Relaxed point defects in Zn2SnO4 (Imma)

Each is one defect in a periodic cell, named by the atoms that it adds and removes. Nearby atoms may have rearranged, and its site needn't be the most stable one. Unless it was free, the lattice is the bulk crystal's, which may come from another functional.

O in place of one Zn atom (O49Sn12Zn23, charge +2), loosely relaxed in r2SCAN:
84
Lattice="5.9956 0 -8.6742 5.9956 0 8.6742 2.9978 -9.3523 4.3371" pbc="T T T"
Zn 6.014 -1.519 -5.549
O 7.592 -4.662 -4.379
Sn 3.023 -0.001 -4.363
O 4.399 -1.597 -4.335
O 7.585 -1.567 -4.302
Zn 6.025 -4.656 -3.157
O 8.999 -9.254 -2.331
O 9 -6.337 -2.33
O 9.02 -3.054 -2.311
O 3.08 -0.121 -2.308
O 8.924 -0.108 -2.287
Zn 7.49 -7.794 -2.192
Zn 4.4 -1.65 -2.17
Zn 7.594 -1.64 -2.161
O 5.966 -6.293 -2.074
O 5.991 -2.908 -2.079
Zn 9.014 -4.719 -1.21
O 7.334 -7.794 -0.187
O 10.637 -7.793 -0.178
O 1.415 -1.564 -0.056
O 4.623 -1.493 -0.091
O 7.37 -1.501 -0.079
Sn 11.96 -9.346 -0.006
Sn 6.02 -6.235 -0.026
Sn 11.96 -6.241 -0.004
O 4.614 -4.658 0.008
O 10.586 -4.665 0.037
O 7.399 -4.643 0.005
Sn 5.993 -3.106 -0.027
O 10.586 -1.569 -0.043
Zn 2.971 -1.553 1.197
Zn 9.026 -1.583 1.182
O 8.992 -7.788 1.575
O 6.07 -6.121 2.028
O 5.977 -3.158 2.011
O 12.016 -3.178 2.023
O 11.925 -6.121 2.051
Zn 1.515 -4.665 2.149
Zn 4.482 -4.679 2.136
Zn 7.395 -4.6 2.171
Zn 10.597 -4.59 2.186
O 9.009 -8.955 2.262
O 9.003 -6.614 2.275
O 2.998 -6.128 2.285
O 8.986 -3.328 2.259
O 3.009 -3.207 2.271
Zn 6.004 -7.799 3.121
Zn 11.991 -7.789 3.135
Zn 5.976 -1.558 3.186
O 7.618 -4.744 4.249
O 4.413 -7.796 4.348
Sn 3.003 -6.231 4.32
O 4.411 -4.669 4.28
O 10.369 -4.734 4.264
Sn 3.008 -3.114 4.313
Sn 8.985 -3.132 4.308
O 7.613 -1.577 4.348
O 7.605 -7.797 4.392
O 10.384 -7.795 4.408
O 13.589 -7.793 4.351
O 4.384 -1.544 4.369
Sn 8.996 -9.333 4.492
Sn 8.995 -6.258 4.491
Zn 5.967 -4.678 5.537
O 8.974 -3.083 6.347
O 8.989 -9.238 6.48
Zn 4.506 -7.797 6.485
O 8.989 -6.355 6.481
Zn 4.513 -1.555 6.484
Zn 7.487 -1.555 6.484
O 6.021 -9.272 6.613
O 11.964 -9.297 6.599
Zn 7.471 -7.795 6.579
Zn 10.51 -7.796 6.578
O 6.024 -6.314 6.614
O 6.006 -3.02 6.604
O 5.997 -0.102 6.623
Zn 8.971 -4.681 7.524
Sn 6.003 -3.113 8.646
O 7.383 -7.793 8.695
O 10.598 -7.794 8.688
O 7.378 -4.685 8.706
Sn 5.999 -0.007 8.658
Zn 8.985 -7.792 9.876

O in place of one Zn atom (O49Sn12Zn23, charge -2), loosely relaxed in r2SCAN:
84
Lattice="5.9956 0 -8.6742 5.9956 0 8.6742 2.9978 -9.3523 4.3371" pbc="T T T"
O 5.88 -0.01 -6.626
Zn 5.975 -1.591 -5.566
O 7.583 -4.678 -4.39
Sn 9.028 -6.273 -4.259
Sn 8.963 -3.13 -4.35
O 4.384 -1.564 -4.3
O 7.551 -1.601 -4.329
Zn 6.049 -4.744 -3.112
O 8.688 -6.198 -2.304
O 8.987 -3.015 -2.307
O 2.991 -0.134 -2.29
O 8.992 -0.137 -2.327
Zn 4.474 -1.605 -2.152
Zn 7.498 -1.589 -2.173
Zn 10.48 -1.521 -2.176
Zn 7.619 -7.833 -2.08
O 5.949 -6.372 -2.012
O 5.987 -3.061 -2.034
O 5.977 -0.184 -2.033
Zn 8.997 -4.668 -1.213
Sn 11.883 -9.344 -0.066
O 7.344 -7.815 0.042
Sn 5.952 -6.252 0.001
Sn 11.814 -6.294 0.036
O 4.548 -4.69 0.011
O 7.361 -4.689 0.03
Sn 5.975 -3.145 0.003
Sn 11.965 -3.137 -0.001
O 1.406 -1.605 -0.017
O 4.596 -1.591 -0.013
O 7.405 -1.599 -0.002
O 10.602 -1.567 -0.034
Sn 6.017 -0.04 -0.007
O 10.509 -4.621 0.1
O 10.523 -7.866 0.235
Zn 2.989 -1.592 1.222
Zn 9.042 -1.54 1.204
Zn 8.915 -7.839 1.291
O 5.987 -6.135 2.037
O 5.973 -3.23 2.043
O 12.006 -3.248 2.04
O 11.968 -6.145 2.069
Zn 7.511 -4.667 2.133
Zn 4.466 -4.714 2.168
Zn 10.5 -4.667 2.208
Zn 13.481 -4.738 2.162
O 2.978 -6.15 2.329
O 8.981 -6.133 2.302
O 2.984 -3.258 2.28
O 9.015 -3.189 2.293
O 3.108 -0.006 2.289
Zn 5.981 -7.8 3.132
Zn 12.027 -7.837 3.101
Zn 5.936 -1.565 3.125
O 4.387 -7.796 4.243
O 7.644 -4.639 4.227
O 7.641 -7.846 4.269
O 10.402 -7.83 4.306
O 13.593 -7.824 4.343
Sn 8.997 -6.254 4.331
O 4.388 -4.661 4.306
O 10.411 -4.683 4.332
Sn 9.017 -3.116 4.331
O 7.566 -1.585 4.346
Sn 8.95 -0.016 4.349
Sn 3.056 -9.34 4.399
O 4.362 -1.574 4.353
Zn 6.022 -4.471 5.381
O 6.589 -6.129 6.209
O 9.092 -6.369 6.342
O 9.023 -9.274 6.362
O 8.963 -3.057 6.376
Zn 7.45 -7.905 6.464
Zn 10.522 -7.819 6.474
Zn 7.479 -1.556 6.517
O 5.976 -2.988 6.63
O 11.976 -9.26 6.658
O 5.992 -0.111 6.655
O 5.225 -6.372 6.783
Zn 8.909 -4.749 7.443
O 7.317 -7.768 8.628
O 10.546 -7.817 8.696
O 7.299 -4.75 8.658
Zn 8.915 -7.801 9.917

O in place of one Zn atom (O49Sn12Zn23, charge -4), loosely relaxed in r2SCAN:
84
Lattice="5.9956 0 -8.6742 5.9956 0 8.6742 2.9978 -9.3523 4.3371" pbc="T T T"
Zn 5.968 -1.505 -5.545
O 7.616 -4.568 -4.518
O 7.582 -1.505 -4.363
Sn 9.02 -9.283 -4.281
O 4.373 -1.613 -4.28
Zn 6.264 -4.889 -3.052
O 8.031 -5.94 -2.436
O 8.995 -2.986 -2.369
O 8.832 -9.265 -2.28
O 3.006 -0.194 -2.254
O 8.994 -0.121 -2.336
Zn 7.459 -7.82 -2.166
Zn 4.497 -1.685 -2.171
Zn 7.512 -1.602 -2.211
O 6.021 -3.119 -2.056
O 5.988 -0.191 -2.089
O 5.761 -6.497 -1.942
Zn 9.087 -4.712 -1.3
Sn 11.793 -6.188 -0.272
O 4.624 -1.614 -0.061
Sn 6.031 -0.066 -0.053
O 7.35 -7.862 0.041
O 10.564 -7.797 0.039
Sn 5.93 -6.299 0.029
O 4.536 -4.731 0.016
O 7.365 -4.746 0.047
Sn 5.986 -3.209 -0.022
O 7.411 -1.64 -0.037
O 1.408 -1.508 0.023
O 10.585 -1.532 -0.007
O 10.545 -4.553 0.133
Sn 12.003 -3.067 0.091
Zn 9.002 -7.836 1.204
Zn 9.018 -1.623 1.213
Zn 3.028 -1.505 1.201
O 11.954 -6.169 1.908
O 6.006 -3.251 2.014
O 6.019 -0.005 1.987
O 5.996 -6.181 2.054
Zn 4.43 -4.709 2.131
O 11.953 -3.159 2.113
Zn 13.494 -4.827 2.177
Zn 7.495 -4.727 2.167
Zn 10.559 -4.707 2.2
O 3.035 -3.155 2.219
O 8.998 -6.18 2.28
O 8.987 -3.254 2.321
O 8.954 -0.006 2.348
O 3.04 -6.171 2.44
Zn 12.087 -7.779 3.026
Zn 5.99 -7.84 3.126
Zn 5.973 -1.625 3.122
O 10.441 -7.902 4.232
O 4.453 -4.532 4.184
Sn 2.986 -3.061 4.243
O 7.641 -7.863 4.293
O 4.43 -7.806 4.289
O 13.616 -7.775 4.328
Sn 9.066 -6.303 4.305
O 7.631 -4.747 4.288
O 10.453 -4.73 4.32
O 4.406 -1.527 4.34
Sn 9.006 -3.203 4.359
O 7.579 -1.638 4.371
Sn 8.963 -0.065 4.385
Sn 3.225 -6.18 4.635
Zn 5.905 -4.708 5.623
O 9.207 -6.49 6.278
O 8.967 -3.121 6.394
Zn 10.475 -7.971 6.527
Zn 7.505 -7.819 6.486
O 4.488 -5.842 6.472
Zn 4.495 -1.553 6.503
Zn 7.476 -1.602 6.542
O 6.146 -9.266 6.614
O 5.996 -2.987 6.705
O 5.993 -0.125 6.67
O 6.935 -5.943 6.775
Zn 8.723 -4.886 7.395
Sn 5.968 -9.287 8.614
O 7.37 -7.779 8.689
O 10.544 -7.901 8.781
O 7.375 -4.575 8.864
Zn 8.9 -7.777 9.994

O in place of one Zn atom (O49Sn12Zn23, charge +1, atomic moments summing to 0.9 μB), loosely relaxed in r2SCAN:
84
Lattice="5.9956 0 -8.6742 5.9956 0 8.6742 2.9978 -9.3523 4.3371" pbc="T T T"
Zn 6.018 -1.517 -5.55
O 7.592 -4.662 -4.379
O 4.402 -1.597 -4.333
O 7.587 -1.569 -4.295
Zn 6.023 -4.654 -3.156
O 9 -9.261 -2.337
O 8.999 -6.331 -2.336
O 9.023 -3.058 -2.312
O 3.06 -0.127 -2.311
O 8.942 -0.112 -2.287
Zn 7.503 -7.798 -2.177
Zn 4.4 -1.641 -2.173
Zn 7.601 -1.629 -2.155
O 5.96 -6.281 -2.078
O 5.994 -2.909 -2.081
Zn 9.016 -4.722 -1.212
O 7.307 -7.794 -0.171
O 10.666 -7.793 -0.154
O 1.415 -1.566 -0.056
O 4.623 -1.498 -0.095
O 7.37 -1.506 -0.078
Sn 6.019 -9.35 -0.028
Sn 11.962 -9.337 -0.007
Sn 6.018 -6.239 -0.03
Sn 11.961 -6.248 -0.006
O 4.611 -4.655 0.002
O 10.585 -4.664 0.041
O 7.401 -4.642 0.007
Sn 5.992 -3.109 -0.033
O 10.591 -1.571 -0.044
Zn 2.973 -1.553 1.199
Zn 9.026 -1.581 1.181
O 8.995 -7.787 1.624
O 6.049 -6.114 2.024
O 5.976 -3.158 2.006
O 12.02 -3.175 2.023
O 11.94 -6.116 2.051
Zn 4.481 -4.682 2.133
Zn 1.511 -4.671 2.15
Zn 7.396 -4.608 2.166
Zn 10.598 -4.596 2.186
O 8.995 -8.987 2.307
O 8.995 -6.578 2.314
O 2.999 -6.126 2.281
O 8.986 -3.324 2.256
O 3.01 -3.208 2.271
Zn 6.005 -7.797 3.105
Zn 11.992 -7.788 3.118
Zn 5.972 -1.556 3.181
O 7.617 -4.737 4.247
O 4.41 -7.794 4.32
O 13.592 -7.793 4.328
Sn 3.005 -6.235 4.316
O 4.411 -4.669 4.28
O 10.367 -4.726 4.263
Sn 3.008 -3.117 4.312
Sn 8.983 -3.127 4.304
O 7.608 -1.58 4.343
O 7.596 -7.795 4.4
O 10.389 -7.794 4.408
O 4.383 -1.549 4.369
Sn 8.994 -9.328 4.486
Sn 8.993 -6.26 4.485
Zn 5.968 -4.68 5.539
O 8.973 -3.083 6.343
O 8.99 -9.24 6.476
Zn 4.499 -7.795 6.503
O 8.99 -6.351 6.476
Zn 4.511 -1.555 6.485
Zn 7.487 -1.554 6.482
O 6.028 -9.284 6.611
O 11.956 -9.309 6.596
Zn 7.462 -7.796 6.576
Zn 10.52 -7.796 6.571
O 6.028 -6.303 6.613
O 6.01 -3.023 6.607
O 6.001 -0.108 6.618
Zn 8.969 -4.683 7.517
Sn 6.005 -3.118 8.646
O 7.399 -7.793 8.694
O 10.587 -7.795 8.682
O 7.38 -4.684 8.707
Sn 6.003 0.001 8.653
Zn 8.987 -7.793 9.876

O in place of one Zn atom (O49Sn12Zn23, charge -1, atomic moments summing to 0.9 μB), loosely relaxed in r2SCAN:
84
Lattice="5.9956 0 -8.6742 5.9956 0 8.6742 2.9978 -9.3523 4.3371" pbc="T T T"
O 5.9 -0.002 -6.624
Zn 5.971 -1.591 -5.571
O 7.595 -4.693 -4.359
Sn 8.957 -3.121 -4.352
O 4.385 -1.57 -4.304
O 7.552 -1.591 -4.337
Zn 6.029 -4.721 -3.118
O 8.824 -6.213 -2.283
O 8.983 -3.002 -2.309
O 2.997 -0.128 -2.298
O 8.994 -0.118 -2.331
Zn 4.478 -1.598 -2.153
Zn 7.497 -1.568 -2.175
Zn 10.475 -1.504 -2.171
Zn 7.637 -7.832 -2.077
O 5.99 -6.372 -2.027
O 5.991 -3.052 -2.037
O 5.979 -0.169 -2.028
Zn 8.951 -4.623 -1.199
Sn 11.894 -9.349 -0.07
O 7.356 -7.81 0.03
Sn 5.957 -6.259 0.003
O 4.556 -4.697 -0.006
O 7.357 -4.69 0.03
O 10.534 -4.656 0.04
Sn 5.974 -3.139 -0.001
Sn 11.971 -3.131 -0.008
O 1.411 -1.605 -0.016
O 4.599 -1.586 -0.012
O 7.409 -1.599 -0.003
O 10.605 -1.57 -0.031
Sn 6.02 -0.041 -0.003
Sn 11.824 -6.296 0.099
O 10.534 -7.858 0.23
Zn 2.994 -1.582 1.222
Zn 9.041 -1.545 1.207
Zn 8.916 -7.836 1.287
O 5.986 -6.133 2.037
O 11.994 -3.259 2.032
O 5.97 -3.234 2.042
O 11.963 -6.133 2.113
Zn 4.46 -4.703 2.147
Zn 7.497 -4.669 2.146
Zn 10.486 -4.661 2.208
Zn 13.475 -4.721 2.177
O 2.968 -6.137 2.307
O 8.976 -6.128 2.301
O 2.973 -3.254 2.279
O 9.007 -3.205 2.299
Zn 5.991 -7.801 3.13
Zn 12.026 -7.842 3.129
Zn 5.944 -1.569 3.127
O 4.388 -7.792 4.229
O 7.635 -7.841 4.302
O 10.399 -7.82 4.327
Sn 8.995 -6.261 4.328
O 4.378 -4.658 4.298
O 7.624 -4.653 4.265
Sn 9.014 -3.118 4.34
O 7.571 -1.588 4.348
Sn 8.958 -0.014 4.342
Sn 3.062 -9.341 4.399
O 13.598 -7.812 4.37
Sn 3.033 -6.277 4.378
O 10.392 -4.695 4.35
O 4.367 -1.576 4.353
Zn 6.001 -4.387 5.337
O 6.381 -6.149 6.143
O 9.054 -9.28 6.369
O 9.003 -6.395 6.361
O 8.962 -3.057 6.382
Zn 7.519 -7.909 6.495
Zn 10.542 -7.818 6.466
Zn 7.485 -1.541 6.52
O 6.145 -9.342 6.625
O 5.975 -2.974 6.627
O 11.989 -9.259 6.652
O 5.989 -0.103 6.657
O 5.203 -6.637 6.779
Zn 8.923 -4.735 7.452
O 7.314 -7.748 8.618
O 7.283 -4.769 8.63
O 10.548 -7.813 8.68
Zn 8.926 -7.8 9.914

O in place of one Zn atom (O49Sn12Zn23, charge -3, atomic moments summing to 0.9 μB), loosely relaxed in r2SCAN:
84
Lattice="5.9956 0 -8.6742 5.9956 0 8.6742 2.9978 -9.3523 4.3371" pbc="T T T"
Zn 5.992 -1.57 -5.556
O 7.63 -4.614 -4.441
O 4.383 -1.602 -4.303
O 7.584 -1.545 -4.343
Zn 6.167 -4.812 -3.089
O 8.099 -6.053 -2.353
O 10.292 -5.886 -2.361
O 8.87 -9.337 -2.293
O 9.009 -3.004 -2.344
O 3.013 -0.175 -2.276
O 8.992 -0.12 -2.323
Zn 7.501 -7.907 -2.161
Zn 4.513 -1.637 -2.176
Zn 7.523 -1.592 -2.199
O 6.001 -0.157 -2.073
O 5.751 -6.399 -1.984
O 6.027 -3.081 -2.049
Zn 9.064 -4.709 -1.254
Sn 11.949 -9.312 -0.055
O 4.633 -1.591 -0.053
O 7.372 -7.847 0.018
Sn 5.984 -6.275 -0.002
O 4.579 -4.697 0.023
O 7.39 -4.706 0.045
Sn 6.013 -3.159 -0.014
Sn 12.014 -3.121 0.042
O 1.423 -1.57 -0.004
O 7.427 -1.595 -0.029
O 10.608 -1.574 -0.015
Sn 6.03 -0.034 -0.038
O 10.598 -7.778 0.074
O 10.597 -4.65 0.09
Zn 9.008 -7.814 1.208
Zn 9.038 -1.592 1.212
Zn 3.028 -1.549 1.192
O 6.014 -6.166 2.028
O 11.997 -6.155 2.02
O 6.015 -3.22 2.016
Zn 4.453 -4.707 2.122
O 11.986 -3.228 2.075
Zn 7.486 -4.703 2.184
Zn 10.527 -4.705 2.196
O 2.994 -3.193 2.235
O 8.997 -6.156 2.302
O 8.999 -3.239 2.314
O 3.024 -6.163 2.396
Zn 5.987 -7.827 3.107
Zn 12.07 -7.81 3.092
Zn 5.965 -1.585 3.116
O 4.458 -4.545 4.145
O 4.417 -7.818 4.245
O 7.626 -7.839 4.293
O 10.418 -7.845 4.292
O 13.634 -7.812 4.336
Sn 9.025 -6.269 4.337
O 7.605 -4.712 4.316
O 10.429 -4.708 4.336
Sn 3.008 -3.084 4.271
O 4.402 -1.536 4.348
Sn 3.063 -9.328 4.385
Sn 8.995 -3.173 4.354
O 7.581 -1.609 4.357
Sn 8.974 -0.043 4.369
Sn 3.149 -6.215 4.535
Zn 5.863 -4.707 5.589
O 9.009 -9.303 6.337
O 9.062 -6.411 6.338
Zn 7.418 -7.853 6.436
O 8.989 -3.08 6.391
Zn 10.436 -7.879 6.549
Zn 7.483 -1.603 6.526
Zn 4.498 -1.55 6.507
O 6.12 -9.33 6.624
O 11.951 -9.305 6.666
O 6.558 -6.124 6.724
O 5.997 -3.021 6.672
O 6.006 -0.147 6.66
Zn 8.905 -4.789 7.446
Sn 5.956 -6.249 8.616
O 10.573 -7.859 8.742
O 7.399 -7.812 8.713
O 7.424 -4.648 8.787
Zn 8.954 -7.798 9.987
Zn 7.521 -4.755 10.868

O in place of one Sn atom (O49Sn11Zn24, charge -2), loosely relaxed in r2SCAN:
84
Lattice="5.9956 0 -8.6742 5.9956 0 8.6742 2.9978 -9.3523 4.3371" pbc="T T T"
O 5.725 -0.128 -6.672
Zn 5.986 -1.732 -5.485
O 7.619 -4.655 -4.351
Sn 8.962 -0.007 -4.361
O 4.381 -1.558 -4.327
O 7.582 -1.586 -4.327
Zn 6.029 -4.689 -3.168
Zn 7.391 -7.776 -2.345
O 8.988 -6.403 -2.297
O 9.045 -2.979 -2.274
O 3.071 -0.05 -2.305
O 8.969 -0.108 -2.323
Zn 4.495 -1.566 -2.166
Zn 7.525 -1.566 -2.165
O 6.024 -3.013 -2.052
O 5.936 -6.286 -2.029
O 6.01 -0.108 -2.05
Zn 9.035 -4.707 -1.278
O 7.397 -7.795 -0.054
O 10.538 -7.823 -0.075
O 1.695 -1.894 -0.084
Sn 6.015 -6.22 -0.015
Sn 11.937 -6.241 -0.041
O 4.608 -4.653 0.008
O 7.425 -4.664 -0.014
O 10.599 -4.629 -0.007
Sn 6.015 -3.119 -0.011
O 4.644 -1.553 -0.013
O 7.412 -1.546 -0.003
O 10.651 -1.52 0.28
O 11.602 -0.406 0.573
Zn 8.973 -7.802 1.194
Zn 3.018 -1.599 1.234
Zn 8.898 -1.532 1.321
O 6.019 -6.107 2.015
O 11.931 -6.149 1.984
O 12.022 -3.292 2.041
O 6.016 -3.201 2.03
Zn 10.48 -4.671 2.134
O 2.997 -6.134 2.239
Zn 4.498 -4.689 2.179
Zn 7.493 -4.666 2.162
O 8.976 -6.134 2.282
O 3.022 -3.252 2.321
O 8.989 -3.223 2.314
Zn 5.945 -7.757 3.148
Zn 11.994 -7.801 3.094
Zn 5.995 -1.536 3.136
Sn 8.992 -9.335 4.326
O 7.596 -7.783 4.343
O 10.36 -7.786 4.344
Sn 2.985 -6.371 4.28
Sn 8.988 -6.222 4.325
O 4.39 -4.7 4.324
O 7.575 -4.675 4.324
O 10.384 -4.666 4.31
O 4.365 -1.56 4.29
O 7.61 -1.545 4.301
O 4.489 -7.681 4.366
O 13.326 -7.481 4.388
Sn 3.022 -3.153 4.358
Sn 8.955 -3.108 4.366
Zn 5.956 -4.659 5.563
Zn 4.51 -7.835 6.321
O 8.96 -9.235 6.371
O 8.972 -6.309 6.365
O 9.025 -3.005 6.367
O 5.995 -0.135 6.406
Zn 7.464 -7.779 6.487
Zn 10.441 -7.75 6.53
Zn 4.61 -1.45 6.458
O 5.937 -9.267 6.614
O 11.912 -9.209 6.643
O 5.987 -6.332 6.611
O 5.95 -3.011 6.652
Zn 7.487 -1.296 6.741
Zn 8.985 -4.635 7.466
O 7.345 -7.8 8.616
Sn 11.974 -9.333 8.679
O 10.601 -7.757 8.655
O 7.4 -4.766 8.672
Sn 6.124 -3.098 8.669
Zn 8.965 -7.826 9.887
Zn 7.503 -4.738 10.84

O in place of one Sn atom (O49Sn11Zn24, charge -4), loosely relaxed in r2SCAN:
84
Lattice="5.9956 0 -8.6742 5.9956 0 8.6742 2.9978 -9.3523 4.3371" pbc="T T T"
O 6.157 -0.715 -6.954
Zn 6.005 -1.839 -5.442
O 7.602 -4.654 -4.404
O 4.394 -1.578 -4.313
O 7.6 -1.58 -4.301
Zn 6.042 -4.685 -3.172
Zn 7.458 -7.793 -2.409
O 8.981 -6.223 -2.37
O 8.972 -2.994 -2.339
O 3.044 -0.068 -2.33
O 8.944 -0.088 -2.329
Zn 4.465 -1.566 -2.157
Zn 7.523 -1.571 -2.167
O 5.985 -6.319 -2.063
O 5.993 -3.023 -2.056
O 5.992 -0.109 -2.057
Zn 10.546 -1.382 -2.035
O 8.985 -8.839 -1.786
Zn 9.049 -4.626 -1.268
O 1.641 -1.913 -0.168
O 10.354 -1.863 -0.138
Sn 6.022 -9.331 -0.026
O 10.628 -7.776 0.039
Sn 6.009 -6.208 -0.037
O 4.594 -4.652 -0.02
O 10.579 -4.718 -0.018
O 7.4 -4.64 -0.016
Sn 5.985 -3.102 -0.009
Sn 11.977 -3.016 -0.012
O 4.606 -1.54 -0.016
O 7.37 -1.541 -0.015
O 7.366 -7.747 0.056
Zn 9.012 -7.814 1.161
Zn 2.835 -1.517 1.225
Zn 9.08 -1.545 1.201
O 11.971 -6.164 2.002
O 6.003 -6.074 1.996
O 11.968 -3.393 2.024
O 6.001 -3.186 2.027
Zn 10.463 -4.719 2.096
O 3.009 -6.106 2.209
Zn 7.487 -4.655 2.153
Zn 4.485 -4.648 2.152
O 8.974 -6.146 2.286
O 2.992 -3.21 2.286
O 8.98 -3.238 2.307
Zn 5.967 -7.754 3.09
Zn 12.017 -7.794 3.089
Zn 5.99 -1.519 3.146
Sn 8.982 -9.338 4.32
O 7.606 -7.78 4.325
O 10.374 -7.788 4.337
O 4.541 -7.611 4.322
O 13.443 -7.609 4.321
Sn 3.004 -6.347 4.256
Sn 8.994 -6.226 4.328
O 4.403 -4.666 4.261
O 7.581 -4.688 4.312
O 10.387 -4.676 4.317
Sn 3.031 -3.131 4.327
Sn 8.957 -3.109 4.338
O 4.361 -1.546 4.262
O 7.632 -1.537 4.269
Zn 5.935 -4.665 5.552
Zn 4.531 -7.795 6.282
O 9.023 -3.02 6.338
O 5.991 -0.15 6.292
O 8.996 -9.225 6.36
O 8.997 -6.31 6.363
Zn 7.492 -7.776 6.496
Zn 10.485 -7.782 6.504
O 6.014 -9.228 6.613
O 11.981 -9.246 6.613
O 6.007 -6.34 6.597
O 5.981 -3.043 6.592
Zn 7.431 -1.371 6.644
Zn 8.93 -4.616 7.465
Sn 5.982 -9.345 8.645
O 7.385 -7.782 8.607
O 10.614 -7.76 8.612
Sn 5.982 -6.222 8.632
O 7.378 -4.724 8.66
Zn 8.981 -7.805 9.881
Zn 7.499 -4.708 10.795

O in place of one Sn atom (O49Sn11Zn24, charge -1, atomic moments summing to 0.9 μB), loosely relaxed in r2SCAN:
84
Lattice="5.9956 0 -8.6742 5.9956 0 8.6742 2.9978 -9.3523 4.3371" pbc="T T T"
O 5.736 -0.159 -6.728
Zn 5.977 -1.776 -5.465
Sn 8.954 -0.009 -4.369
O 7.613 -4.694 -4.348
O 4.38 -1.557 -4.328
O 7.576 -1.596 -4.334
Zn 6.012 -4.67 -3.159
Zn 7.392 -7.731 -2.306
O 8.991 -6.415 -2.303
O 9.041 -2.99 -2.281
O 3.059 -0.052 -2.306
O 8.978 -0.115 -2.329
Zn 4.494 -1.559 -2.164
Zn 7.52 -1.566 -2.165
O 6.016 -3.006 -2.052
O 6.009 -0.104 -2.051
O 5.948 -6.29 -2.04
Zn 9.024 -4.712 -1.275
O 7.404 -7.792 -0.064
O 10.541 -7.818 -0.078
Sn 5.982 -9.324 0.006
Sn 6.011 -6.224 -0.013
Sn 11.946 -6.245 -0.031
O 4.613 -4.655 0.004
O 7.417 -4.664 -0.019
O 10.602 -4.63 -0.014
Sn 6.012 -3.109 -0.012
O 1.602 -1.791 -0.038
O 4.63 -1.553 -0.012
O 7.417 -1.543 -0.003
O 10.654 -1.496 0.274
O 11.585 -0.391 0.561
Zn 8.976 -7.796 1.197
Zn 3.011 -1.596 1.231
Zn 8.874 -1.526 1.34
O 11.938 -6.153 1.996
O 6.017 -6.107 2.014
O 12.01 -3.298 2.031
O 6.011 -3.202 2.03
Zn 10.469 -4.675 2.135
O 2.994 -6.14 2.243
Zn 4.499 -4.686 2.178
Zn 7.491 -4.664 2.163
O 8.979 -6.128 2.284
O 3.008 -3.255 2.317
O 8.985 -3.214 2.319
Zn 5.96 -7.755 3.146
Zn 11.987 -7.807 3.099
Zn 5.99 -1.54 3.131
Sn 8.99 -9.339 4.324
O 7.603 -7.78 4.349
O 10.368 -7.785 4.344
Sn 2.998 -6.383 4.278
Sn 8.99 -6.217 4.327
O 4.388 -4.708 4.326
O 7.575 -4.67 4.326
O 10.379 -4.653 4.316
O 4.36 -1.566 4.292
O 7.603 -1.531 4.31
O 4.496 -7.696 4.361
O 13.392 -7.612 4.376
Sn 3.012 -3.168 4.354
Sn 8.945 -3.105 4.374
Zn 5.965 -4.65 5.553
Zn 4.562 -7.791 6.315
O 8.974 -9.239 6.37
O 8.984 -6.309 6.366
O 8.995 -2.987 6.386
Zn 4.595 -1.461 6.437
O 5.996 -0.134 6.408
Zn 7.483 -7.779 6.496
Zn 10.443 -7.756 6.527
O 5.941 -9.263 6.611
O 11.946 -9.198 6.643
O 6.006 -6.314 6.618
O 5.963 -2.988 6.65
Zn 7.495 -1.318 6.732
Zn 8.999 -4.646 7.46
O 7.349 -7.804 8.621
O 10.594 -7.758 8.652
O 7.41 -4.754 8.675
Sn 6.12 -3.125 8.664
Zn 8.966 -7.814 9.875
Zn 7.501 -4.742 10.846

O in place of one Sn atom (O49Sn11Zn24, charge -3, atomic moments summing to 0.9 μB), loosely relaxed in r2SCAN:
84
Lattice="5.9956 0 -8.6742 5.9956 0 8.6742 2.9978 -9.3523 4.3371" pbc="T T T"
O 6.038 -0.671 -6.951
Zn 6.001 -1.933 -5.39
O 7.61 -4.659 -4.388
O 4.392 -1.579 -4.328
O 7.592 -1.591 -4.326
Zn 6.031 -4.676 -3.179
Zn 7.41 -7.714 -2.379
O 8.985 -6.286 -2.35
O 8.986 -2.996 -2.321
O 3.052 -0.062 -2.338
O 8.938 -0.089 -2.343
Zn 4.467 -1.56 -2.163
Zn 7.52 -1.571 -2.175
O 5.954 -6.29 -2.056
O 5.996 -3.011 -2.065
O 5.995 -0.101 -2.067
Zn 10.549 -1.374 -2.014
O 8.979 -8.924 -1.799
Zn 9.041 -4.651 -1.271
O 1.6 -1.843 -0.098
O 10.43 -1.793 -0.075
Sn 6.012 -9.327 -0.031
O 10.608 -7.788 -0.037
O 7.38 -7.749 -0.01
Sn 6.002 -6.207 -0.029
O 10.583 -4.709 -0.02
O 4.595 -4.643 -0.017
O 7.401 -4.647 -0.022
Sn 6.001 -3.097 -0.021
O 4.616 -1.539 -0.026
O 7.387 -1.537 -0.017
Zn 9.015 -7.805 1.151
Zn 2.947 -1.564 1.195
Zn 9.055 -1.558 1.197
O 11.964 -6.174 1.997
O 6.006 -6.089 2
O 11.978 -3.386 2.026
O 6.003 -3.193 2.018
Zn 7.49 -4.658 2.149
Zn 10.461 -4.715 2.104
O 3.005 -6.112 2.211
Zn 4.491 -4.655 2.159
O 8.976 -6.148 2.279
O 3.003 -3.223 2.296
O 8.98 -3.235 2.307
Zn 5.959 -7.766 3.104
Zn 12.02 -7.805 3.098
Zn 5.994 -1.529 3.135
Sn 2.992 -6.353 4.25
Sn 8.996 -9.338 4.309
O 7.605 -7.785 4.327
O 10.376 -7.785 4.339
O 4.527 -7.63 4.338
Sn 8.994 -6.223 4.321
O 4.402 -4.684 4.279
O 7.578 -4.687 4.303
O 10.385 -4.671 4.313
Sn 3.039 -3.14 4.341
Sn 8.95 -3.115 4.342
O 4.363 -1.552 4.255
O 7.634 -1.533 4.258
Sn 2.985 -0.008 4.297
O 13.436 -7.614 4.35
Zn 5.96 -4.643 5.538
Zn 4.57 -7.724 6.29
O 9.01 -3.005 6.347
O 5.991 -0.143 6.304
O 8.993 -9.23 6.355
O 8.989 -6.307 6.36
Zn 7.493 -7.782 6.489
Zn 10.474 -7.774 6.5
O 5.97 -9.24 6.595
O 12.014 -9.226 6.607
O 6.026 -6.316 6.599
O 5.989 -3.028 6.596
Zn 7.435 -1.35 6.678
Zn 8.935 -4.62 7.46
O 7.373 -7.79 8.595
O 10.609 -7.759 8.61
Sn 5.979 -6.226 8.638
Sn 5.996 -3.04 8.65
O 7.377 -4.717 8.663
Zn 8.972 -7.809 9.876
Zn 7.505 -4.715 10.803
